Relaxed structures from a DFT study of an O vacancy holding one H in amorphous InGaZnO4

They can include metastable forms and reference structures, such as a clean host or a free molecule. Learned potentials proposed many of the starting structures, and made any amorphous part.

A periodic cell (Ga24HIn24O95Zn24, charge +1), relaxed in HSE06:
168
Lattice="12.8387 0 0 0 12.8387 0 0 0 12.8387" pbc="T T T"
O 2.329 6.218 0.028
O 12.621 9.408 0.148
In 12.687 12.618 0.178
In 6.619 12.165 0.346
O 6.666 3.848 0.468
O 9.79 6.548 0.463
O 7.076 9.954 0.531
Zn 3.066 10.602 0.474
Zn 11.388 2.782 0.598
O 9.912 9.69 0.585
In 0.755 7.701 0.703
In 8.469 8.19 0.677
In 1.661 2.385 0.829
Ga 5.304 2.67 0.764
O 2.732 8.591 0.945
Zn 9.436 11.559 0.881
O 5.537 0.926 1.084
O 1.543 11.704 1.306
Ga 3.333 5.43 1.439
O 4.792 11.164 1.408
Zn 8.441 3.598 1.455
O 12.654 1.556 1.586
O 11.24 11.944 1.564
Zn 11.605 10.008 1.743
Zn 10.869 5.98 1.981
O 7.993 12.239 1.979
O 10.49 4.006 2.058
O 2.021 4.053 2.072
H 4.795 4.322 2.227
Zn 4.275 12.8 2.247
O 12.726 6.672 2.287
O 2.705 1.239 2.386
In 6.212 9.926 2.477
O 4.876 3.382 2.557
O 7.656 8.24 2.625
O 7.654 2.326 2.816
Ga 3.087 8.195 2.801
O 7.613 5.267 2.88
Ga 1.745 12.492 2.941
Zn 11.736 0.41 2.986
O 2.755 6.389 3.011
Zn 6.258 6.821 3.035
O 4.899 8.373 3.103
Ga 8.348 0.691 3.23
O 1.693 9.121 3.491
O 11.336 9.358 3.548
O 10.162 1.363 3.637
In 0.814 5.236 3.567
O 10.122 6.711 3.603
In 3.026 2.843 3.651
Ga 10.645 3.174 3.683
Zn 9.374 8.47 3.699
In 6.536 3.73 3.835
Zn 12.833 8.15 3.834
O 3.231 11.937 3.954
O 0.399 12.785 4.084
Ga 8.83 5.671 4.239
O 12.333 3.65 4.27
O 5.382 5.621 4.351
O 6.086 10.54 4.422
O 9.311 3.938 4.749
O 2.357 4.394 4.792
O 8.188 12.671 4.831
Zn 2.239 10.31 4.887
O 4.329 1.975 4.974
Ga 3.597 5.774 4.963
O 0.133 6.647 5.007
Zn 5.063 8.977 5.172
O 9.015 9.483 5.24
Zn 4.151 0.06 5.418
O 3.445 7.504 5.473
In 10.948 10.107 5.54
Ga 7.057 11.46 5.67
Zn 9.749 0.657 5.754
O 8.186 6.295 5.833
O 11.002 12.12 5.75
O 6.749 3.712 5.867
O 0.61 10.397 5.993
O 3.676 10.028 6.227
In 0.134 12.424 6.193
In 12.517 3.229 6.294
Ga 8.54 3.309 6.327
O 5.848 12.765 6.412
O 10.639 2.46 6.531
In 6.167 6.043 6.46
O 6.148 8.111 6.506
O 0.636 1.504 6.739
In 4.795 3.029 6.678
O 4.232 5.036 6.7
Zn 8.026 8.711 6.69
Ga 12.784 6.466 6.769
O 2.746 12.698 6.934
O 8.432 1.544 7.035
O 0.717 4.764 7.139
O 11.423 9.029 7.224
In 3.047 8.177 7.347
O 7.376 10.564 7.271
Zn 9.329 6.075 7.421
Ga 6.838 0.844 7.674
O 11.247 5.913 7.67
O 0.956 7.736 7.664
Ga 3.276 11.126 7.655
Ga 0.225 9.782 7.845
Ga 2.031 1.268 7.895
O 3.091 2.72 7.865
O 8.742 4.23 7.917
O 5.999 2.404 8.215
O 12.531 11.572 8.231
In 2.395 4.597 8.326
O 8.85 7.74 8.306
Zn 5.973 9.735 8.3
In 10.004 2.272 8.521
O 2.107 9.916 8.454
O 6.199 5.9 8.627
O 2.997 6.469 8.792
O 4.564 8.501 8.867
Zn 10.479 8.795 8.91
O 4.535 11.18 8.964
O 11.905 3.162 9.157
Ga 11.737 5.002 9.195
O 7.118 0.038 9.273
In 6.993 3.919 9.312
Ga 4.731 6.721 9.382
O 10.313 0.485 9.522
O 1.339 0.803 9.522
Ga 0.964 7.584 9.576
Ga 11.38 11.841 9.599
O 0.516 5.782 9.693
O 12.572 8.988 9.698
O 10.006 10.551 9.835
Zn 5.34 12.624 10.024
O 8.662 2.67 10.106
O 7.126 9.35 10.092
Zn 3.499 9.847 10.143
In 8.086 11.295 10.125
In 8.036 7.389 10.194
O 2.252 3.704 10.345
O 3.971 1.018 10.582
O 10.597 5.253 10.603
In 0.148 2.145 10.684
O 5.363 3.848 10.68
O 7.743 5.357 10.799
Ga 2.416 0.073 10.883
Ga 3.849 2.87 10.91
O 9.996 8.059 10.899
O 2.014 8.276 10.945
O 4.555 6.55 11.209
Zn 0.728 9.998 11.219
O 2.418 11.146 11.348
O 6.135 11.409 11.348
O 12.129 11.421 11.288
In 9.499 1.223 11.409
Zn 9.185 4.166 11.35
In 1.148 5.111 11.584
Zn 10.866 9.762 11.678
Ga 10.81 6.66 11.772
Ga 6.197 9.449 11.769
O 11.516 1.281 11.907
O 4.393 9.266 11.853
O 8.606 12.332 12.038
O 1.419 0.974 12.124
In 6.043 5.414 12.106
O 6.997 7.579 12.131
Ga 3.392 7.712 12.113
O 12.562 6.568 12.166
O 0.229 3.483 12.383
O 3.657 2.926 12.782
O 9.467 2.882 12.763

A periodic cell (Ga24HIn24O95Zn24, charge +1), relaxed in r2SCAN:
168
Lattice="12.8387 0 0 0 12.8387 0 0 0 12.8387" pbc="T T T"
O 2.399 6.17 0.094
O 12.607 9.397 0.144
In 12.669 12.588 0.172
In 6.59 12.198 0.329
O 9.774 6.51 0.456
O 7.086 9.972 0.523
Zn 3.081 10.596 0.46
Zn 11.393 2.752 0.581
O 6.684 3.866 0.622
O 9.906 9.675 0.573
In 0.775 7.692 0.708
In 8.456 8.174 0.672
In 1.611 2.376 0.837
Ga 5.146 2.724 0.916
Zn 9.398 11.533 0.89
O 2.742 8.597 0.955
O 5.507 0.98 1.101
O 1.54 11.673 1.294
H 6.694 4.466 1.405
O 4.799 11.187 1.397
Ga 3.459 5.256 1.486
O 12.622 1.524 1.593
Zn 8.619 3.393 1.617
O 11.209 11.919 1.568
Zn 11.587 9.976 1.733
Zn 10.886 5.97 1.962
O 7.949 12.222 2.002
O 10.534 3.974 2.085
O 1.966 4.055 2.068
O 12.73 6.666 2.302
Zn 4.271 12.803 2.262
O 2.692 1.23 2.373
O 4.669 3.612 2.495
In 6.251 9.973 2.488
O 7.652 8.235 2.636
O 7.507 5.194 2.83
Ga 3.116 8.163 2.793
O 7.573 2.31 2.88
Ga 1.74 12.477 2.924
Zn 11.7 0.37 3.001
O 2.911 6.325 2.992
Zn 6.237 6.854 3.048
O 4.916 8.414 3.116
Ga 8.31 0.674 3.264
O 1.703 9.076 3.483
O 11.313 9.33 3.534
O 10.133 1.361 3.613
In 3.02 2.848 3.642
In 0.818 5.22 3.571
O 10.061 6.666 3.556
Ga 10.685 3.154 3.737
Zn 9.364 8.436 3.721
In 6.296 3.699 3.832
Zn 12.826 8.153 3.826
O 3.236 11.938 3.949
O 0.392 12.768 4.067
Ga 8.752 5.624 4.181
O 12.365 3.626 4.307
O 5.399 5.694 4.415
O 6.078 10.573 4.449
O 9.308 3.933 4.736
O 2.359 4.395 4.823
O 4.434 2.009 4.919
Zn 2.235 10.297 4.861
O 8.198 12.662 4.868
Ga 3.593 5.79 4.961
O 0.124 6.653 4.998
Zn 5.063 8.991 5.167
O 8.99 9.499 5.229
Zn 4.177 0.071 5.388
O 3.432 7.532 5.445
In 10.948 10.108 5.527
Ga 7.064 11.466 5.708
O 11.005 12.136 5.695
Zn 9.749 0.666 5.784
O 8.181 6.311 5.79
O 6.719 3.746 5.863
O 0.59 10.364 5.963
O 3.671 10.057 6.207
In 0.146 12.415 6.178
Ga 8.5 3.318 6.302
In 12.503 3.248 6.361
O 5.83 12.771 6.441
O 10.619 2.447 6.508
In 6.176 6.072 6.476
O 6.149 8.164 6.541
O 0.617 1.503 6.746
In 4.791 3.046 6.691
O 4.212 5.066 6.745
Zn 8.047 8.73 6.706
Ga 12.757 6.488 6.763
O 2.733 12.713 6.883
O 8.402 1.561 7.038
O 0.726 4.805 7.135
O 11.393 9.003 7.213
In 3.01 8.222 7.314
O 7.414 10.599 7.324
Zn 9.324 6.072 7.376
O 0.925 7.766 7.649
Ga 3.276 11.156 7.642
Ga 6.814 0.869 7.699
O 11.23 5.904 7.669
O 3.078 2.721 7.847
Ga 0.207 9.761 7.838
Ga 2.024 1.265 7.884
O 8.719 4.239 7.905
O 12.51 11.56 8.202
O 5.973 2.427 8.261
In 2.41 4.624 8.312
O 8.846 7.729 8.285
Zn 5.973 9.733 8.276
O 2.095 9.949 8.449
In 9.975 2.298 8.517
O 6.212 5.951 8.662
O 2.944 6.537 8.777
O 4.534 8.559 8.847
Zn 10.484 8.761 8.92
O 4.531 11.225 8.955
O 11.917 3.162 9.099
Ga 11.729 5.006 9.209
O 7.124 0.095 9.311
Ga 4.702 6.781 9.336
In 6.987 3.937 9.365
O 10.285 0.475 9.49
O 1.341 0.78 9.51
Ga 0.986 7.569 9.572
Ga 11.368 11.835 9.579
O 0.511 5.774 9.71
O 12.565 8.97 9.691
O 10.005 10.532 9.822
Zn 5.334 12.658 10.025
O 8.666 2.698 10.137
O 7.102 9.35 10.063
Zn 3.506 9.877 10.14
In 8.073 11.283 10.073
In 8.001 7.366 10.169
O 2.269 3.712 10.33
O 3.97 1.032 10.622
O 10.575 5.226 10.612
In 0.146 2.143 10.66
O 5.408 3.82 10.804
Ga 2.415 0.066 10.885
Ga 3.854 2.884 10.932
O 7.707 5.353 10.883
O 9.989 8.041 10.887
O 1.969 8.264 10.995
O 4.47 6.57 11.13
Zn 0.718 9.978 11.219
O 2.41 11.137 11.345
O 6.102 11.414 11.333
O 12.121 11.407 11.269
In 9.48 1.196 11.393
Zn 9.16 4.18 11.431
In 1.192 5.112 11.612
Zn 10.851 9.752 11.664
Ga 10.812 6.648 11.77
Ga 6.187 9.468 11.762
O 11.502 1.273 11.889
O 4.376 9.277 11.856
O 8.585 12.308 12.044
O 1.402 0.963 12.119
O 6.965 7.616 12.106
Ga 3.381 7.706 12.133
In 5.939 5.529 12.158
O 12.558 6.529 12.206
O 0.204 3.479 12.365
O 9.446 2.842 12.797
O 3.582 3.005 12.8

A periodic cell (Ga24HIn24O95Zn24, charge +1), relaxed in HSE06:
168
Lattice="12.8387 0 0 0 12.8387 0 0 0 12.8387" pbc="T T T"
O 2.397 6.176 0.058
O 12.61 9.374 0.151
In 12.676 12.596 0.18
In 6.591 12.2 0.359
O 9.794 6.553 0.463
O 7.075 9.988 0.543
Zn 3.066 10.598 0.468
Zn 11.406 2.765 0.581
O 6.688 3.858 0.621
O 9.897 9.696 0.577
In 0.777 7.673 0.703
In 8.461 8.195 0.679
In 1.622 2.379 0.832
Ga 5.153 2.714 0.919
O 2.73 8.587 0.943
Zn 9.41 11.56 0.886
O 5.509 0.972 1.11
O 1.533 11.691 1.306
H 6.686 4.459 1.395
Ga 3.478 5.277 1.448
O 4.79 11.185 1.406
O 12.636 1.535 1.588
Zn 8.624 3.39 1.6
O 11.225 11.922 1.564
Zn 11.586 9.981 1.738
O 1.994 4.059 2.045
Zn 10.88 5.969 1.971
O 7.972 12.259 1.989
O 10.534 3.968 2.093
O 12.742 6.654 2.297
Zn 4.262 12.802 2.269
O 2.684 1.24 2.379
O 4.702 3.571 2.51
In 6.221 9.949 2.482
O 7.649 8.232 2.623
O 7.522 5.192 2.84
Ga 3.11 8.154 2.781
O 7.595 2.317 2.882
Ga 1.729 12.5 2.933
Zn 11.707 0.381 2.989
O 2.917 6.321 2.964
Zn 6.235 6.842 3.032
O 4.908 8.402 3.105
Ga 8.32 0.682 3.27
O 1.711 9.065 3.489
O 11.325 9.321 3.545
O 10.143 1.361 3.623
In 3.04 2.861 3.625
In 0.83 5.213 3.553
O 10.057 6.649 3.569
Ga 10.684 3.153 3.742
Zn 9.36 8.418 3.72
In 6.32 3.707 3.816
Zn 12.837 8.136 3.836
O 3.219 11.952 3.954
O 0.38 12.77 4.076
Ga 8.761 5.605 4.198
O 12.367 3.627 4.298
O 5.399 5.682 4.399
O 6.078 10.563 4.427
O 9.316 3.916 4.755
O 2.357 4.399 4.789
O 4.378 2.002 4.945
Ga 3.598 5.783 4.948
Zn 2.23 10.301 4.861
O 8.194 12.66 4.864
O 0.13 6.622 4.997
Zn 5.061 8.984 5.17
O 9.005 9.456 5.24
Zn 4.146 0.082 5.414
O 3.419 7.515 5.445
In 10.931 10.1 5.525
Ga 7.037 11.474 5.689
O 10.993 12.114 5.718
Zn 9.752 0.662 5.784
O 6.707 3.715 5.837
O 8.178 6.261 5.807
O 0.603 10.389 5.981
O 3.666 10.043 6.211
In 0.121 12.415 6.184
In 12.524 3.219 6.33
Ga 8.476 3.321 6.309
O 5.836 12.788 6.429
O 10.654 2.427 6.529
In 6.166 6.048 6.457
O 6.147 8.116 6.502
O 0.637 1.486 6.737
In 4.787 3.035 6.688
O 4.207 5.041 6.709
Zn 8.015 8.723 6.705
Ga 12.774 6.452 6.762
O 2.755 12.706 6.928
O 8.413 1.565 7.037
O 0.717 4.765 7.151
O 11.391 9.047 7.225
In 3.004 8.205 7.305
O 7.372 10.577 7.28
Zn 9.322 6.072 7.399
O 0.92 7.751 7.642
Ga 3.27 11.13 7.649
Ga 6.824 0.87 7.693
O 11.238 5.907 7.672
Ga 0.202 9.781 7.842
Ga 2.028 1.262 7.894
O 3.081 2.717 7.851
O 8.716 4.228 7.907
O 5.989 2.434 8.241
O 12.514 11.577 8.223
In 2.418 4.613 8.302
O 8.83 7.727 8.312
Zn 5.963 9.767 8.31
O 2.09 9.926 8.443
In 9.978 2.31 8.514
O 6.172 5.891 8.62
O 2.957 6.516 8.746
O 4.538 8.544 8.818
Zn 10.465 8.792 8.914
O 4.516 11.206 8.97
O 11.892 3.173 9.153
Ga 11.729 5.015 9.214
O 7.109 0.059 9.287
Ga 4.706 6.77 9.31
In 6.974 3.944 9.362
O 10.313 0.51 9.511
O 1.336 0.811 9.524
Ga 0.973 7.581 9.557
Ga 11.363 11.847 9.592
O 0.506 5.789 9.713
O 12.568 8.982 9.689
O 9.988 10.562 9.832
Zn 5.326 12.642 10.033
O 8.659 2.705 10.128
O 7.108 9.376 10.087
Zn 3.486 9.852 10.14
In 8.071 11.307 10.135
In 8.025 7.401 10.21
O 2.308 3.749 10.325
O 3.961 1.031 10.614
O 10.562 5.266 10.603
In 0.117 2.129 10.673
O 5.419 3.809 10.813
Ga 2.406 0.075 10.89
Ga 3.86 2.882 10.933
O 7.678 5.383 10.873
O 10.001 8.062 10.899
O 1.987 8.271 10.96
O 4.497 6.597 11.108
Zn 0.713 9.981 11.221
O 2.402 11.146 11.345
O 12.115 11.413 11.283
In 9.489 1.228 11.394
Zn 9.146 4.205 11.397
O 6.117 11.433 11.363
In 1.196 5.109 11.592
Zn 10.855 9.766 11.675
Ga 10.823 6.666 11.776
Ga 6.184 9.477 11.78
O 11.498 1.271 11.912
O 4.378 9.277 11.855
O 8.588 12.351 12.046
O 1.395 0.965 12.125
O 6.986 7.641 12.121
Ga 3.381 7.706 12.112
In 5.912 5.52 12.157
O 12.566 6.518 12.205
O 0.226 3.477 12.348
O 9.462 2.877 12.774
O 3.595 2.976 12.797

A periodic cell (Ga24HIn24O95Zn24, charge +1), relaxed in r2SCAN:
168
Lattice="12.8387 0 0 0 12.8387 0 0 0 12.8387" pbc="T T T"
O 2.365 6.188 0.089
O 12.614 9.408 0.149
In 12.654 12.59 0.175
In 6.6 12.175 0.298
O 6.751 3.839 0.428
O 9.775 6.524 0.475
O 7.08 9.959 0.516
Zn 3.066 10.587 0.472
Zn 11.329 2.76 0.59
O 9.914 9.689 0.582
In 0.773 7.702 0.714
In 8.464 8.189 0.678
In 1.53 2.368 0.899
Zn 9.397 11.547 0.89
O 5.461 0.924 1.016
Ga 5.44 2.708 0.973
O 2.747 8.597 0.964
O 1.512 11.668 1.304
O 4.783 11.168 1.394
Zn 8.466 3.646 1.479
Ga 3.497 5.373 1.545
O 12.554 1.54 1.609
O 11.201 11.928 1.578
Zn 11.6 9.993 1.737
O 2.035 4.054 2.038
Zn 10.877 5.992 1.988
O 7.933 12.228 1.988
O 10.457 4.025 2.058
Zn 4.232 12.799 2.207
O 12.736 6.659 2.296
O 2.662 1.213 2.361
O 4.752 3.491 2.519
In 6.254 9.999 2.492
O 7.683 8.294 2.652
O 7.545 2.351 2.769
Ga 3.118 8.2 2.808
O 7.603 5.319 2.857
Ga 1.722 12.454 2.944
Zn 11.675 0.369 3.023
O 2.866 6.366 3.031
Zn 6.295 6.902 3.075
O 4.924 8.424 3.117
Ga 8.277 0.726 3.218
O 1.689 9.086 3.492
O 11.338 9.356 3.54
O 10.105 1.378 3.606
In 3.076 2.828 3.624
In 0.831 5.213 3.557
O 10.137 6.722 3.618
Ga 10.637 3.175 3.681
Zn 9.392 8.488 3.716
In 6.391 3.827 3.754
Zn 12.817 8.138 3.829
O 3.215 11.904 3.949
O 0.377 12.786 4.082
O 12.337 3.635 4.247
Ga 8.82 5.683 4.228
O 5.401 5.731 4.4
O 6.084 10.574 4.458
O 9.308 3.953 4.748
O 2.374 4.381 4.791
O 8.175 12.695 4.826
Zn 2.225 10.285 4.883
O 4.284 1.926 5.02
Ga 3.591 5.787 4.972
O 0.158 6.644 5.001
Zn 5.063 9.003 5.175
O 9.014 9.537 5.24
Zn 4.161 0.005 5.406
O 3.452 7.526 5.476
In 10.982 10.122 5.543
Zn 9.747 0.676 5.728
Ga 7.09 11.466 5.702
O 11.015 12.15 5.72
O 6.699 3.74 5.812
O 8.184 6.347 5.818
O 0.587 10.379 5.979
O 3.667 10.043 6.221
In 0.158 12.439 6.202
In 12.517 3.24 6.292
Ga 8.466 3.314 6.284
O 5.836 12.742 6.442
O 10.655 2.42 6.494
In 6.167 6.093 6.474
O 6.16 8.189 6.552
O 0.674 1.532 6.747
In 4.784 3.036 6.678
O 4.21 5.054 6.734
Zn 8.076 8.733 6.702
Ga 12.777 6.474 6.763
O 2.719 12.691 6.926
O 8.411 1.56 7.011
O 0.738 4.778 7.117
O 11.42 8.991 7.217
O 7.433 10.599 7.333
Zn 9.338 6.073 7.388
In 3.04 8.187 7.354
Ga 6.828 0.852 7.679
O 11.246 5.893 7.663
O 0.951 7.735 7.669
Ga 3.271 11.131 7.661
Ga 0.222 9.758 7.848
Ga 2.051 1.269 7.914
O 8.724 4.239 7.874
O 3.154 2.704 8.01
O 5.999 2.418 8.221
O 12.529 11.558 8.216
In 2.383 4.607 8.342
O 8.873 7.736 8.285
Zn 5.983 9.684 8.256
In 9.998 2.273 8.486
O 2.099 9.92 8.468
O 6.239 5.968 8.645
O 2.975 6.487 8.829
O 4.551 8.508 8.882
Zn 10.501 8.758 8.923
O 4.546 11.168 8.952
O 11.916 3.153 9.123
Ga 11.729 4.992 9.203
O 7.132 0.085 9.299
In 7.011 3.939 9.309
Ga 4.726 6.727 9.396
O 10.282 0.46 9.482
O 1.337 0.777 9.534
Ga 0.98 7.558 9.589
Ga 11.378 11.835 9.585
O 0.524 5.751 9.703
O 12.567 8.959 9.7
O 10.019 10.524 9.822
In 8.081 11.264 10.044
Zn 5.348 12.602 9.996
O 8.675 2.684 10.092
O 7.112 9.319 10.067
In 8.012 7.358 10.16
Zn 3.515 9.846 10.154
O 2.229 3.671 10.382
O 3.976 0.978 10.582
O 5.327 3.899 10.612
O 10.589 5.231 10.613
In 0.159 2.157 10.681
Ga 3.888 2.82 10.693
O 7.743 5.342 10.823
Ga 2.401 0.053 10.907
O 9.979 8.046 10.9
O 1.993 8.261 10.986
O 4.537 6.54 11.209
Zn 0.721 9.971 11.225
O 6.117 11.38 11.31
O 12.131 11.403 11.273
In 9.48 1.196 11.38
Zn 9.173 4.151 11.386
O 2.415 11.127 11.361
In 1.143 5.121 11.632
Zn 10.848 9.756 11.669
Ga 10.795 6.65 11.779
Ga 6.193 9.436 11.758
O 11.512 1.258 11.878
O 4.384 9.256 11.862
O 8.593 12.298 12.027
O 6.983 7.573 12.133
Ga 3.391 7.688 12.142
O 1.429 0.983 12.158
In 6.045 5.455 12.162
O 12.55 6.575 12.178
O 0.181 3.486 12.408
O 3.75 2.936 12.708
O 9.451 2.844 12.772
H 3.698 3.914 12.764

A periodic cell (Ga24HIn24O95Zn24, charge +1), relaxed in HSE06:
168
Lattice="12.8387 0 0 0 12.8387 0 0 0 12.8387" pbc="T T T"
O 2.362 6.193 0.061
O 12.618 9.385 0.155
In 12.658 12.597 0.181
In 6.6 12.18 0.324
O 6.743 3.851 0.433
O 9.794 6.564 0.479
O 7.068 9.971 0.533
Zn 3.049 10.588 0.482
Zn 11.334 2.773 0.587
O 9.903 9.706 0.582
In 0.776 7.683 0.708
In 8.468 8.206 0.685
In 1.524 2.37 0.902
Zn 9.406 11.57 0.887
O 5.471 0.929 1.021
Ga 5.438 2.711 0.966
O 2.737 8.588 0.955
O 1.504 11.687 1.317
O 4.773 11.173 1.4
Zn 8.469 3.629 1.469
Ga 3.499 5.389 1.521
O 12.558 1.549 1.604
O 11.215 11.929 1.573
Zn 11.597 9.994 1.74
O 2.043 4.052 2.022
Zn 10.869 5.99 1.996
O 7.954 12.268 1.972
O 10.46 4.016 2.067
Zn 4.225 12.811 2.205
O 12.744 6.651 2.292
O 2.652 1.226 2.366
O 4.773 3.448 2.533
In 6.219 9.973 2.482
O 7.677 8.289 2.638
O 7.569 2.36 2.781
Ga 3.109 8.191 2.8
O 7.612 5.313 2.88
Zn 11.679 0.375 3.013
O 2.858 6.364 3.012
Ga 1.714 12.476 2.954
Zn 6.294 6.888 3.064
O 4.913 8.411 3.109
Ga 8.287 0.734 3.224
In 0.834 5.21 3.546
O 1.699 9.082 3.501
O 11.348 9.344 3.548
O 10.114 1.378 3.616
In 3.084 2.841 3.611
O 10.129 6.703 3.627
Ga 10.637 3.174 3.69
In 6.398 3.828 3.74
Zn 9.388 8.467 3.714
Zn 12.831 8.124 3.837
O 3.201 11.923 3.954
O 0.367 12.79 4.09
O 12.34 3.635 4.243
Ga 8.825 5.66 4.249
O 5.393 5.72 4.386
O 6.084 10.562 4.433
O 9.324 3.938 4.776
O 2.367 4.386 4.763
O 8.173 12.691 4.819
Zn 2.225 10.295 4.887
O 4.237 1.938 5.039
Ga 3.589 5.782 4.962
O 0.156 6.617 5.003
Zn 5.061 8.997 5.177
O 9.031 9.492 5.248
Zn 4.133 0.028 5.428
O 3.439 7.512 5.478
In 10.969 10.111 5.538
Zn 9.751 0.671 5.726
Ga 7.062 11.475 5.68
O 11.003 12.126 5.735
O 6.684 3.718 5.786
O 8.177 6.303 5.836
O 0.601 10.407 5.997
O 3.665 10.03 6.228
In 0.129 12.44 6.208
In 12.543 3.207 6.266
Ga 8.434 3.318 6.289
O 5.843 12.764 6.424
O 10.703 2.384 6.517
In 6.153 6.075 6.455
O 6.155 8.15 6.525
O 0.697 1.51 6.742
In 4.778 3.032 6.677
O 4.203 5.034 6.702
Zn 8.049 8.727 6.7
Ga 12.79 6.443 6.765
O 8.421 1.566 7.005
O 2.755 12.689 6.972
O 0.727 4.741 7.134
O 11.423 9.034 7.227
In 3.034 8.172 7.349
O 7.393 10.581 7.285
Zn 9.335 6.072 7.409
Ga 6.838 0.853 7.67
O 11.253 5.9 7.671
O 0.949 7.719 7.663
Ga 3.271 11.108 7.668
Ga 2.058 1.265 7.926
O 8.724 4.226 7.873
Ga 0.221 9.781 7.853
O 3.152 2.706 8.009
O 6.015 2.424 8.198
O 12.532 11.577 8.236
In 2.385 4.599 8.338
O 8.861 7.736 8.308
Zn 5.976 9.702 8.274
In 10.004 2.282 8.479
O 2.097 9.901 8.462
O 6.198 5.908 8.602
O 2.985 6.468 8.802
O 4.554 8.491 8.86
Zn 10.488 8.789 8.916
O 4.536 11.148 8.968
O 11.896 3.163 9.172
Ga 11.734 5.001 9.208
O 7.119 0.052 9.273
In 7.005 3.942 9.298
Ga 4.729 6.714 9.373
O 10.306 0.491 9.5
O 1.337 0.806 9.551
Ga 0.973 7.568 9.576
Ga 11.372 11.847 9.598
O 0.522 5.764 9.707
O 12.574 8.972 9.699
O 10.003 10.553 9.831
Zn 5.341 12.588 10.002
O 8.673 2.688 10.079
O 7.122 9.343 10.087
In 8.079 11.288 10.105
In 8.042 7.394 10.197
Zn 3.501 9.824 10.155
O 2.263 3.701 10.379
O 3.969 0.978 10.579
O 5.353 3.872 10.626
O 10.582 5.269 10.604
In 0.136 2.147 10.693
Ga 3.895 2.821 10.697
O 7.728 5.371 10.8
Ga 2.395 0.063 10.916
O 9.998 8.065 10.908
O 2.01 8.261 10.958
O 4.562 6.549 11.191
Zn 0.719 9.973 11.228
Zn 9.17 4.172 11.346
O 6.13 11.397 11.337
O 12.126 11.409 11.286
In 9.489 1.225 11.378
O 2.408 11.136 11.364
In 1.15 5.117 11.616
Zn 10.854 9.768 11.678
Ga 10.809 6.666 11.784
Ga 6.193 9.445 11.771
O 11.51 1.257 11.896
O 4.39 9.247 11.859
O 8.595 12.339 12.027
In 6.041 5.443 12.141
O 7.004 7.591 12.141
Ga 3.395 7.681 12.124
O 1.423 0.987 12.167
O 12.558 6.559 12.182
O 0.2 3.484 12.391
O 3.759 2.929 12.705
O 9.463 2.877 12.746
H 3.7 3.9 12.765
